Relaxed structures from a DFT study of interstitial H near the interface of amorphous HfO2 on amorphous InGaZn4O7

They can include metastable forms and reference structures, such as a clean host or a free molecule. Learned potentials proposed many of the starting structures, and made any amorphous part.

A periodic cell (Ga11HHf40In11O157Zn44, charge +1), relaxed in r2SCAN:
264
Lattice="11 0 0 0 11 0 0 0 26.5684" pbc="T T T"
O 4.413 8.604 0.102
O 10.952 7.12 0.562
O 2.962 6.469 0.65
In 1.503 2.533 0.856
O 6.775 8.969 0.924
O 9.726 9.497 0.902
Zn 7.344 7.111 1.122
Zn 0.15 10.803 1.065
O 6.181 5.546 1.305
Zn 2.886 8.374 1.434
O 1.894 9.983 1.365
Zn 5.891 1.808 1.459
O 1.32 4.491 1.484
O 5.192 10.985 1.51
In 7.991 10.513 1.595
O 10.871 1.587 2.024
Zn 4.433 6.005 1.976
Zn 3.338 0.062 2.129
Zn 10.166 7.927 2.198
O 7.804 1.457 2.282
O 2.64 1.857 2.48
Zn 5.548 9.145 2.523
O 5.393 3.264 2.593
O 8.905 4.134 2.675
Zn 6.931 4.374 2.7
Ga 9.304 2.369 2.769
O 8.421 7.26 2.79
O 4.238 7.805 2.857
Zn 1.469 5.185 3.236
O 3.453 5.428 3.616
O 7.053 9.968 3.586
Zn 0.987 1.846 3.72
O 0.113 6.519 3.653
In 3.733 3.222 3.756
O 10.266 9.183 3.919
O 3.993 10.571 3.985
In 9.044 5.716 4.128
Zn 5.784 0.242 4.387
O 1.717 3.531 4.445
O 9.955 1.881 4.511
Zn 8.213 8.704 4.473
O 7.093 4.882 4.626
Ga 3.624 7.056 4.598
O 2.194 8.36 4.565
Zn 10.142 10.948 4.726
Ga 0.408 7.961 4.776
O 5.026 2.059 5.037
O 1.279 0.306 5.09
Ga 2.746 10.038 5.163
Zn 6.368 3.362 5.475
O 8.277 7.203 5.676
O 5.058 7.392 5.697
Zn 1.048 4.692 5.929
O 10.051 4.963 5.864
Zn 9.561 3.071 6.104
Zn 6.527 6.145 6.095
O 8.894 10.392 6.106
O 2.379 6.097 6.271
O 6.01 10.849 6.382
Ga 1.184 1.353 6.646
O 0.093 7.94 6.581
O 7.769 2.421 6.733
Zn 5.37 8.988 6.739
Zn 4.676 1.305 6.776
Ga 7.69 0.504 6.939
O 0.458 2.997 6.93
O 5.349 4.504 6.876
O 3.303 9.504 6.878
In 9.469 6.574 7.328
O 2.853 1.139 7.408
Zn 10.196 9.567 7.371
Zn 3.708 5.296 7.479
Zn 1.99 7.658 7.555
O 0.105 0.298 7.712
O 7.63 5.522 7.963
O 6.354 8.345 8.341
In 6.587 3.649 8.412
O 5.233 2.018 8.51
Ga 2.669 10.463 8.466
Zn 0.645 3.885 8.725
O 10.693 5.574 8.732
O 7.706 0.271 8.753
O 3.501 6.898 8.844
O 9.406 8.393 8.76
O 1.473 9.085 8.843
O 2.608 4.15 8.888
Zn 3.317 2.36 9.21
Ga 0.24 0.926 9.449
Zn 4.636 8.366 9.434
Zn 5.752 0.544 9.626
In 6.73 6.463 9.586
O 4.201 10.256 9.594
O 2.043 0.774 9.837
O 10.682 2.599 9.824
In 7.715 9.348 9.804
O 5.35 4.896 10.031
In 10.954 8.945 10.311
Zn 8.275 1.347 10.433
O 7.365 3.11 10.402
In 3.294 5.511 10.448
O 10.109 10.882 10.402
Ga 10.28 5.918 10.464
O 6.058 8.002 10.846
O 8.424 6.123 10.864
O 4.064 2.102 11.047
O 0.536 7.11 11.083
O 6.904 10.983 11.103
Zn 5.57 3.352 11.358
O 8.944 8.876 11.517
In 3.325 10.99 11.529
Zn 8.411 4.264 11.612
O 10.407 4.548 11.718
Zn 10.766 2.625 11.785
O 1.579 9.796 11.934
O 2.276 4.602 12.077
O 3.706 6.894 12.099
Zn 2.061 7.955 12.171
O 9.08 1.592 12.302
Zn 9.423 10.625 12.272
Zn 2.733 2.674 12.401
Zn 8.281 7.38 12.519
Ga 5.165 7.958 12.542
O 4.703 9.742 12.591
O 1.011 1.812 12.993
Zn 6.372 10.782 12.951
Zn 0.567 5.451 13.05
O 5.119 4.014 13.16
O 6.532 7.048 13.414
O 3.701 0.944 13.471
O 8.153 4.096 13.539
Zn 3.462 5.125 13.624
Zn 1.049 10.866 13.686
O 6.519 1.619 13.782
O 9.543 6.642 13.827
O 1.377 7.13 13.785
Ga 8.25 2.261 13.859
Zn 6.449 5.099 13.947
O 10.207 9.979 13.932
Zn 10.709 8.107 14.297
O 7.138 9.608 14.32
O 2.934 3.214 14.395
O 10.931 4.252 14.612
Zn 4.076 10.282 14.616
Hf 4.79 2.246 14.684
O 4.502 8.231 14.751
O 2.173 9.768 14.903
Hf 1.125 2.686 14.999
O 9.304 1.525 15.18
Hf 9.24 5.218 15.255
O 3.082 5.779 15.449
Hf 2.578 7.746 15.404
Hf 8.737 10.301 15.41
Hf 6.505 7.849 15.524
O 7.229 5.885 15.583
O 0.91 0.863 15.664
O 4.759 0.704 16.037
O 5.08 3.785 16.042
O 0.611 8.034 16.134
O 8.491 8.306 16.066
O 8.158 3.737 16.202
O 7.526 0.469 16.551
O 1.862 3.297 16.822
O 10.141 10.03 16.824
Hf 1.244 10.252 16.873
O 9.762 5.964 17.026
O 5.367 6.57 17.019
O 5.882 9.102 17.034
Hf 3.379 4.662 17.129
Hf 8.736 2.065 17.193
O 2.869 8.765 17.196
Hf 6.59 4.721 17.345
Hf 10.115 7.908 17.465
Hf 5.842 0.067 17.674
O 10.262 3.497 18.024
O 1.876 0.639 18.134
Hf 4.453 7.938 18.183
O 7.249 2.848 18.316
O 10.101 1.066 18.435
O 2.964 6.246 18.357
Hf 0.917 2.306 18.518
O 4.888 4.285 18.498
O 7.679 5.807 18.744
O 0.318 9.245 18.73
O 8.685 8.533 18.848
O 7.491 0.227 19.026
O 4.688 9.901 18.987
O 0.16 6.611 19.145
O 5.125 1.517 19.234
O 2.295 3.821 19.233
Hf 9.574 5.081 19.161
Hf 9.315 10.373 19.498
H 9.58 1.472 19.846
O 5.576 7.382 19.831
Hf 4.178 3.288 20.097
Hf 1.784 5.686 20.086
Hf 7.165 2.019 20.283
Hf 7.612 7.589 20.258
O 8.659 3.617 20.361
O 0.604 2.074 20.531
Hf 1.141 8.919 20.488
Hf 4.384 0.014 20.584
O 9.083 1.192 20.688
O 2.696 7.576 20.675
O 2.41 10.427 20.653
O 10.902 4.681 20.807
O 8.947 6.374 20.96
O 10.827 10.395 21.044
O 5.91 3.44 21.101
O 3.365 1.734 21.199
O 3.545 4.996 21.222
O 8.356 9.501 21.208
O 6.204 0.538 21.439
Hf 10.017 2.86 21.664
Hf 4.682 7.362 21.685
Hf 1.581 0.87 21.883
O 4.731 9.448 21.878
O 10.974 7.964 22.025
O 6.715 7.967 22.141
O 1.392 5.907 22.341
Hf 10.177 5.959 22.518
O 7.915 2.546 22.621
O 5.754 5.871 22.633
Hf 6.628 10.011 22.683
O 1.677 3.148 22.899
Hf 9.957 9.846 22.875
O 10.812 1.207 22.965
Hf 6.543 4.062 22.978
O 1.5 9.716 23.009
Hf 2.887 4.6 23.146
O 10.309 4.011 23.291
O 3.591 7.326 23.385
O 8.257 5.475 23.468
Hf 1.56 7.681 23.463
O 8.319 10.886 23.492
O 4.607 3.471 23.615
O 8.887 8.228 23.741
O 2.396 0.95 23.805
Hf 7.112 7.079 24.098
O 5.746 0.617 24.228
Hf 0.506 2.47 24.549
O 10.971 6.745 24.494
O 6.119 8.916 24.485
Hf 7.769 1.469 24.643
O 2.443 5.673 24.834
O 10.741 9.728 24.805
Hf 4.085 1.871 24.863
O 7.17 3.536 24.957
Zn 9.117 4.144 24.957
Hf 1.84 10.424 25.047
O 9.535 2.1 25.146
O 5.611 6.105 25.243
O 2.141 8.404 25.281
Hf 3.914 7.136 25.476
O 2.395 2.938 25.55
Hf 9.855 8.112 25.671
O 3.683 0.023 25.774
O 10.973 4.11 25.793
O 8.185 7.028 25.911
O 0.828 0.908 26.065
Hf 5.581 10.176 26.064
O 7.334 0.344 26.284
Zn 5.912 4.39 26.27
O 5.1 2.604 26.399
Hf 1.098 5.653 26.418

A periodic cell (Ga11HHf40In11O157Zn44, charge +1), relaxed in r2SCAN:
264
Lattice="11 0 0 0 11 0 0 0 26.5684" pbc="T T T"
O 4.386 8.649 0.045
O 10.963 7.13 0.544
O 2.974 6.47 0.611
In 1.48 2.563 0.894
O 6.745 8.976 0.924
O 9.706 9.497 0.924
Zn 7.34 7.134 1.131
Zn 0.079 10.843 1.089
O 1.886 10.022 1.158
O 6.174 5.58 1.343
Zn 2.876 8.394 1.385
O 5.222 0.01 1.531
Zn 5.905 1.842 1.514
O 1.272 4.526 1.477
In 7.964 10.511 1.621
Zn 4.409 6.026 1.965
Zn 3.338 0.084 2.052
O 10.856 1.6 2.062
Zn 10.156 7.914 2.192
O 7.799 1.456 2.322
O 2.632 1.859 2.487
Zn 5.521 9.156 2.53
O 5.424 3.272 2.686
O 8.905 4.149 2.689
Zn 6.935 4.416 2.724
Ga 9.286 2.384 2.805
O 8.412 7.269 2.798
O 4.188 7.83 2.827
Zn 1.449 5.206 3.23
O 3.433 5.444 3.602
O 0.098 6.54 3.649
O 7.027 9.962 3.598
Zn 0.979 1.854 3.745
In 3.718 3.234 3.77
O 10.261 9.204 3.913
O 3.959 10.574 3.935
In 9.04 5.732 4.143
Zn 5.747 0.246 4.379
O 1.702 3.55 4.435
O 9.944 1.892 4.539
Zn 8.204 8.723 4.494
Ga 3.599 7.066 4.592
O 2.175 8.375 4.555
O 7.104 4.884 4.656
Zn 10.128 10.96 4.735
Ga 0.391 7.98 4.777
O 1.27 0.315 5.093
O 4.99 2.05 5.055
Ga 2.741 10.05 5.149
Zn 6.341 3.357 5.459
O 8.269 7.214 5.684
O 5.053 7.401 5.667
Zn 1.039 4.702 5.932
O 10.048 4.974 5.871
Zn 9.546 3.085 6.122
Zn 6.515 6.149 6.102
O 8.875 10.383 6.101
O 2.377 6.108 6.257
O 5.997 10.843 6.373
O 0.084 7.944 6.58
Ga 1.171 1.356 6.653
O 7.753 2.42 6.732
Zn 5.362 8.982 6.738
Zn 4.667 1.292 6.79
Ga 7.674 0.502 6.935
O 0.455 3.005 6.927
O 5.338 4.507 6.869
O 3.303 9.514 6.861
In 9.457 6.579 7.336
O 2.839 1.14 7.411
Zn 10.186 9.57 7.371
Zn 3.7 5.299 7.471
Zn 1.98 7.661 7.551
O 0.077 0.309 7.707
O 7.62 5.524 7.965
O 6.343 8.335 8.339
In 6.583 3.647 8.402
O 5.23 2.017 8.51
Ga 2.668 10.462 8.458
O 7.695 0.263 8.747
Zn 0.639 3.881 8.724
O 10.683 5.565 8.726
O 3.491 6.9 8.837
O 9.397 8.392 8.755
O 1.461 9.095 8.824
O 2.603 4.148 8.873
Zn 3.311 2.36 9.207
Ga 0.234 0.922 9.448
Zn 4.634 8.358 9.444
Zn 5.751 0.547 9.634
In 6.728 6.456 9.599
O 4.2 10.252 9.584
O 2.037 0.771 9.835
O 10.675 2.595 9.821
In 7.705 9.34 9.802
O 5.346 4.886 10.024
In 10.949 8.944 10.305
Zn 8.283 1.338 10.427
O 7.37 3.102 10.395
In 3.292 5.504 10.434
O 10.1 10.879 10.399
Ga 10.282 5.909 10.461
O 8.428 6.11 10.865
O 6.051 7.995 10.854
O 4.07 2.092 11.033
O 0.547 7.104 11.046
O 6.91 10.977 11.101
Zn 5.574 3.341 11.344
O 8.945 8.864 11.506
In 3.325 10.978 11.515
Zn 8.414 4.252 11.615
O 10.412 4.541 11.716
Zn 10.765 2.615 11.782
O 1.581 9.781 11.912
O 2.284 4.575 12.057
O 3.716 6.874 12.092
Zn 2.063 7.937 12.141
O 9.086 1.578 12.303
Zn 9.421 10.609 12.275
Zn 2.731 2.652 12.392
Zn 8.298 7.37 12.519
Ga 5.166 7.945 12.576
O 4.716 9.743 12.579
O 1.01 1.806 12.988
Zn 6.4 10.757 12.951
Zn 0.572 5.415 13.054
O 5.136 3.993 13.155
O 3.692 0.945 13.445
O 6.56 7.027 13.407
O 8.165 4.077 13.542
Zn 3.481 5.115 13.579
O 1.39 7.087 13.741
Zn 1.041 10.854 13.679
O 6.53 1.593 13.786
O 9.549 6.633 13.836
Ga 8.259 2.243 13.861
Zn 6.469 5.086 13.942
O 10.211 9.95 13.921
Zn 10.737 8.084 14.302
O 7.172 9.595 14.328
O 2.942 3.209 14.402
O 10.931 4.227 14.62
Zn 4.075 10.256 14.566
Hf 4.796 2.235 14.653
O 4.537 8.193 14.686
O 2.184 9.719 14.852
Hf 1.138 2.665 15.002
O 9.282 1.488 15.194
Hf 9.254 5.218 15.27
O 3.122 5.742 15.414
Hf 2.599 7.699 15.354
Hf 8.77 10.268 15.441
Hf 6.53 7.834 15.526
O 0.948 0.833 15.632
O 7.238 5.87 15.587
O 4.745 0.673 15.992
O 5.103 3.746 16.04
O 0.652 7.914 16.104
O 8.489 8.294 16.117
O 8.164 3.736 16.206
O 7.564 0.392 16.649
O 1.857 3.267 16.843
O 10.255 9.942 16.759
Hf 1.316 10.203 16.845
O 9.772 5.948 17.047
O 5.374 6.544 17.016
O 5.864 9.075 17.031
Hf 3.392 4.616 17.08
O 2.936 8.722 17.113
Hf 8.744 2.071 17.2
Hf 6.596 4.707 17.354
Hf 10.19 7.899 17.498
Hf 5.774 0.037 17.639
O 10.259 3.449 18.028
O 1.895 0.615 18.116
Hf 4.449 7.895 18.183
O 7.248 2.826 18.329
O 2.944 6.176 18.324
O 10.075 0.982 18.37
Hf 0.895 2.236 18.533
O 4.881 4.276 18.492
O 0.595 9.119 18.62
O 7.692 5.808 18.752
O 8.79 8.579 18.907
O 4.628 9.884 18.963
O 7.294 0.215 19.104
Hf 9.589 5.052 19.15
O 0.153 6.565 19.149
O 5.035 1.517 19.216
O 2.266 3.728 19.296
Hf 9.093 10.556 19.519
O 5.615 7.379 19.82
Hf 4.184 3.263 20.088
Hf 1.785 5.638 20.052
Hf 7.662 7.571 20.244
Hf 7.173 2.023 20.333
O 8.635 3.615 20.377
Hf 1.213 8.917 20.437
Hf 4.398 0.005 20.579
H 0.036 0.42 20.649
O 0.584 1.836 20.56
O 2.733 7.578 20.592
O 2.41 10.47 20.735
O 8.919 1.108 20.847
O 10.94 4.574 20.755
O 10.805 10.454 20.918
O 9.002 6.351 20.95
O 5.892 3.455 21.129
O 3.533 5.003 21.218
O 3.447 1.74 21.312
O 8.324 9.494 21.252
O 6.158 0.558 21.502
Hf 9.957 2.737 21.6
Hf 4.699 7.345 21.666
O 4.786 9.416 21.831
O 10.996 8.088 21.99
Hf 1.75 0.909 22.096
O 6.745 7.902 22.127
O 1.368 5.944 22.298
Hf 10.217 5.883 22.487
Hf 6.695 9.964 22.621
O 7.875 2.583 22.685
O 5.697 5.876 22.687
O 1.68 3.106 22.896
Hf 9.975 9.933 22.928
O 10.841 1.138 23.004
Hf 6.503 4.076 23.01
Hf 2.868 4.599 23.123
O 1.513 9.825 23.088
O 10.285 3.955 23.223
O 3.566 7.419 23.354
O 8.258 5.502 23.474
Hf 1.538 7.748 23.452
O 8.303 10.923 23.518
O 4.566 3.511 23.671
O 8.864 8.329 23.778
O 2.417 0.996 23.994
Hf 7.124 7.108 24.117
O 5.707 0.736 24.357
O 10.942 6.775 24.435
O 6.133 8.969 24.451
Hf 0.458 2.498 24.579
Hf 7.737 1.498 24.658
O 2.429 5.713 24.776
O 10.735 9.77 24.846
Zn 9.078 4.183 24.923
Hf 4.086 1.951 24.984
O 7.131 3.569 24.997
O 9.509 2.14 25.161
Hf 1.852 10.442 25.23
O 5.62 6.165 25.273
O 2.086 8.395 25.299
Hf 3.904 7.164 25.436
O 2.331 3.038 25.597
O 10.918 4.184 25.739
Hf 9.854 8.132 25.667
O 3.694 0.103 25.905
O 8.191 7.043 25.923
O 0.776 0.966 26.114
Hf 5.593 10.218 26.059
O 7.355 0.355 26.311
Zn 5.917 4.453 26.304
Hf 1.101 5.664 26.388
O 5.05 2.713 26.527

A periodic cell (Ga11HHf40In11O157Zn44, charge +1), relaxed in r2SCAN:
264
Lattice="11 0 0 0 11 0 0 0 26.5684" pbc="T T T"
O 4.392 8.586 0.071
O 2.927 6.43 0.625
O 10.93 7.114 0.589
In 1.487 2.567 0.785
O 6.735 8.975 0.94
O 9.693 9.507 0.929
Zn 7.316 7.124 1.141
Zn 0.088 10.837 1.071
O 1.864 9.99 1.2
O 6.157 5.558 1.332
Zn 5.88 1.798 1.431
O 1.244 4.494 1.428
Zn 2.848 8.363 1.382
O 5.166 10.978 1.524
In 7.95 10.517 1.612
O 10.849 1.604 2.007
Zn 4.399 6.017 1.962
Zn 3.298 0.065 2.061
Zn 10.145 7.929 2.211
O 7.781 1.452 2.325
O 2.613 1.868 2.412
Zn 5.498 9.152 2.535
O 5.413 3.236 2.61
O 8.897 4.139 2.668
Zn 6.925 4.377 2.704
Ga 9.286 2.373 2.77
O 8.4 7.264 2.804
O 4.176 7.814 2.83
Zn 1.447 5.177 3.179
O 3.428 5.421 3.591
O 7.016 9.956 3.598
Zn 0.976 1.849 3.685
In 3.72 3.211 3.717
O 0.105 6.511 3.653
O 10.261 9.18 3.917
O 3.951 10.59 3.944
In 9.04 5.713 4.125
Zn 5.75 0.256 4.362
O 1.707 3.528 4.407
O 9.953 1.884 4.506
Zn 8.192 8.7 4.473
O 7.095 4.879 4.629
Ga 3.593 7.045 4.59
O 2.177 8.364 4.556
Zn 10.139 10.951 4.711
Ga 0.397 7.955 4.774
O 4.999 2.063 5.031
O 1.269 0.311 5.071
Ga 2.736 10.04 5.146
Zn 6.35 3.36 5.458
O 8.276 7.201 5.678
O 5.053 7.393 5.659
Zn 1.053 4.689 5.896
O 10.057 4.961 5.856
Zn 9.562 3.071 6.094
Zn 6.523 6.149 6.083
O 8.894 10.392 6.092
O 2.39 6.099 6.244
O 6.004 10.849 6.367
Ga 1.185 1.349 6.632
O 0.098 7.937 6.582
O 7.767 2.42 6.72
Zn 5.372 8.981 6.718
Zn 4.677 1.304 6.77
Ga 7.686 0.504 6.918
O 0.468 2.997 6.915
O 5.362 4.513 6.869
O 3.303 9.495 6.858
In 9.478 6.565 7.32
O 2.855 1.129 7.39
Zn 10.195 9.572 7.353
Zn 3.716 5.298 7.46
Zn 2.004 7.666 7.539
O 0.116 0.296 7.711
O 7.653 5.514 7.965
O 6.363 8.333 8.318
In 6.605 3.649 8.399
O 5.249 2.018 8.501
Ga 2.693 10.458 8.453
O 7.727 0.266 8.734
Zn 0.668 3.873 8.708
O 10.703 5.553 8.72
O 9.408 8.391 8.738
O 3.511 6.895 8.834
O 1.494 9.085 8.842
O 2.631 4.145 8.866
Zn 3.341 2.359 9.201
Zn 4.662 8.352 9.422
Ga 0.283 0.916 9.45
Zn 5.804 0.537 9.593
In 6.766 6.449 9.592
O 4.247 10.254 9.557
O 2.09 0.777 9.829
In 7.716 9.337 9.788
O 10.748 2.591 9.851
O 5.377 4.886 10.013
In 10.942 8.923 10.277
Zn 8.313 1.361 10.418
O 7.405 3.119 10.395
In 3.328 5.492 10.428
O 10.148 10.876 10.402
Ga 10.305 5.885 10.455
O 6.095 7.995 10.834
O 8.457 6.106 10.876
O 4.096 2.123 11.045
O 0.556 7.1 11.051
O 6.955 10.994 11.095
Zn 5.619 3.364 11.358
In 3.42 0.009 11.5
O 8.957 8.857 11.488
Zn 8.442 4.256 11.647
O 10.448 4.541 11.736
Zn 10.814 2.616 11.813
O 1.678 9.8 11.879
O 2.309 4.607 12.069
O 3.77 6.885 12.074
Zn 2.13 7.948 12.059
Zn 9.385 10.62 12.242
O 9.118 1.611 12.295
Zn 2.784 2.677 12.411
Zn 8.326 7.368 12.53
Ga 5.211 7.97 12.548
O 4.775 9.757 12.538
Zn 0.591 5.526 13.033
Zn 6.418 10.793 12.954
O 1.038 1.777 13.082
O 5.197 4.041 13.152
O 6.567 7.052 13.434
O 3.774 0.949 13.469
Zn 1.081 10.789 13.527
O 8.216 4.112 13.578
Zn 3.533 5.163 13.588
O 1.434 7.223 13.7
O 6.572 1.626 13.781
Ga 8.301 2.276 13.869
O 9.59 6.663 13.853
O 10.257 9.996 13.856
Zn 6.511 5.096 14.028
Zn 10.756 8.137 14.325
O 7.24 9.618 14.302
O 3.017 3.236 14.351
O 0.005 4.328 14.62
Zn 4.098 10.331 14.63
Hf 4.863 2.291 14.684
O 4.543 8.34 14.718
Hf 1.183 2.783 14.978
O 2.113 9.973 14.986
O 9.328 1.495 15.173
Hf 9.315 5.27 15.335
Hf 2.594 7.799 15.35
O 3.194 5.88 15.396
Hf 8.828 10.335 15.41
Hf 6.582 7.894 15.513
O 7.323 5.929 15.635
O 4.827 0.753 16.043
O 5.218 3.831 16.022
O 0.679 7.803 16.1
O 8.537 8.35 16.131
O 0.842 1.314 16.236
O 8.261 3.75 16.229
O 10.389 9.967 16.595
O 7.645 0.416 16.66
O 2.005 3.562 16.711
O 5.374 6.536 17.009
O 5.942 9.109 17.017
Hf 1.401 10.36 16.992
Hf 3.562 4.825 17.137
O 9.834 5.993 17.133
O 2.956 8.802 17.13
Hf 8.861 2.072 17.249
Hf 6.704 4.705 17.408
Hf 10.211 7.999 17.469
Hf 5.885 0.095 17.687
O 10.335 3.454 17.998
Hf 1.123 2.344 18.175
Hf 4.522 7.958 18.158
O 2.185 0.663 18.259
O 10.195 0.923 18.399
O 7.372 2.862 18.372
O 3.044 6.311 18.423
O 5.003 4.295 18.527
O 0.564 9.249 18.587
O 7.747 5.856 18.801
O 8.84 8.618 18.956
O 4.74 9.895 18.953
O 7.436 0.283 19.134
O 2.431 3.771 19.115
O 5.104 1.506 19.208
Hf 9.701 5.094 19.177
O 0.25 6.737 19.296
Hf 9.232 10.589 19.644
O 5.625 7.413 19.829
H 0.174 1.096 19.97
Hf 4.213 3.194 20.069
Hf 1.839 5.598 20.112
Hf 7.692 7.557 20.244
O 0.708 1.817 20.355
Hf 7.265 2.042 20.421
O 8.74 3.681 20.432
Hf 1.104 8.768 20.413
O 0.161 4.42 20.487
Hf 4.382 10.981 20.56
O 2.443 10.259 20.704
O 2.678 7.494 20.836
O 9.062 1.198 20.89
O 9.062 6.359 20.993
O 10.889 10.328 21.018
O 5.905 3.469 21.11
O 3.368 1.655 21.241
O 3.437 4.824 21.294
O 8.366 9.516 21.329
O 6.173 0.531 21.459
Hf 10.184 2.85 21.531
Hf 4.697 7.371 21.685
O 4.779 9.424 21.853
Hf 1.655 0.679 21.987
O 6.762 7.917 22.138
O 0.004 7.989 22.087
O 1.268 5.819 22.368
Hf 6.665 9.976 22.635
O 7.695 2.491 22.698
O 1.441 2.974 22.72
O 5.692 5.878 22.651
Hf 10.024 6.111 22.751
Hf 9.973 9.862 22.873
O 10.806 1.051 22.952
Hf 6.417 4.047 23.036
O 1.536 9.725 23.118
O 10.191 4.046 23.155
Hf 2.682 4.416 23.152
O 3.654 7.465 23.428
Hf 1.626 7.643 23.434
O 4.495 3.438 23.607
O 8.157 5.44 23.564
O 8.297 10.787 23.61
O 8.985 8.024 23.689
O 2.388 0.922 23.883
Hf 7.061 7.084 24.126
O 5.69 0.641 24.283
Hf 0.411 2.386 24.513
O 6.165 8.942 24.48
Hf 7.695 1.452 24.609
O 0.008 6.738 24.579
O 2.427 5.696 24.749
O 10.693 9.735 24.844
Hf 4.058 1.847 24.887
Zn 9.051 4.088 24.917
O 7.085 3.497 25.027
O 9.483 2.083 25.11
Hf 1.824 10.366 25.155
O 5.603 6.08 25.264
O 2.079 8.338 25.317
O 2.305 3.026 25.38
Hf 3.902 7.1 25.467
O 10.924 4.118 25.696
Hf 9.854 8.114 25.706
O 3.664 0.022 25.839
O 8.148 7.1 25.934
O 0.801 0.942 26.071
Hf 5.567 10.172 26.069
O 7.262 0.398 26.335
Zn 5.868 4.376 26.325
Hf 1.058 5.667 26.343
O 4.937 2.65 26.468
